Relaxed surfaces of TaScC (P-3m1)

Miller indices refer to the conventional cell with roughly a = 3.2 Å, c = 9.9 Å. A slab's termination, or an adsorbate's site, needn't be the most stable one. Unless it was free, the lattice is the bulk crystal's, which may come from another functional.

A (0001) slab (2 C, 2 Sc and 2 Ta atoms), relaxed in RPBE:
6
Lattice="3.2043 0 0 -1.6021 2.775 0 0 0 22.416" pbc="T T F"
Sc 0 1.85 7.448
C 0 0 8.765
Ta 1.602 0.925 9.956
Ta 0 1.85 12.46
C 0 0 13.651
Sc 1.602 0.925 14.968

A (0001) slab with H added as an adsorbate (8 C, 1 H, 8 Sc and 8 Ta atoms), relaxed in RPBE with the first 12 atoms held:
25
Lattice="6.4085 0 0 -3.2043 5.55 0 0 0 22.416" pbc="T T F"
Sc 0 1.85 6.198
Sc 3.204 1.85 6.198
Sc -1.602 4.625 6.198
Sc 1.602 4.625 6.198
C 0 0 7.515
C 3.204 0 7.515
C -1.602 2.775 7.515
C 1.602 2.775 7.515
Ta 1.602 0.925 8.706
Ta 4.806 0.925 8.706
Ta 0 3.7 8.706
Ta 3.204 3.7 8.706
Ta 0.007 1.854 11.213
Ta 3.198 1.854 11.213
Ta -1.602 4.625 11.202
Ta 1.602 4.617 11.213
C 3.208 0.002 12.399
C 6.405 0.002 12.399
C 1.602 2.775 12.419
C 4.806 2.771 12.399
Sc 1.602 0.889 13.728
Sc 4.806 0.925 13.686
Sc -0.031 3.718 13.728
Sc 3.235 3.718 13.728
H -1.602 4.625 14.804

A (0001) slab with H added as an adsorbate (8 C, 1 H, 8 Sc and 8 Ta atoms), relaxed in RPBE with the first 12 atoms held:
25
Lattice="6.4085 0 0 -3.2043 5.55 0 0 0 22.416" pbc="T T F"
Sc 0 1.85 6.198
Sc 3.204 1.85 6.198
Sc -1.602 4.625 6.198
Sc 1.602 4.625 6.198
C 0 0 7.515
C 3.204 0 7.515
C -1.602 2.775 7.515
C 1.602 2.775 7.515
Ta 1.602 0.925 8.706
Ta 4.806 0.925 8.706
Ta 0 3.7 8.706
Ta 3.204 3.7 8.706
Ta 3.204 1.85 11.236
Ta 0 1.852 11.207
Ta -1.6 4.624 11.207
Ta 1.6 4.624 11.207
C 0 0 12.347
C 3.204 0.001 12.415
C 1.603 2.774 12.415
C 4.805 2.774 12.415
Sc 1.557 0.899 13.737
Sc 4.851 0.899 13.737
Sc 0 3.7 13.695
Sc 3.204 3.752 13.737
H 0 0 14.957
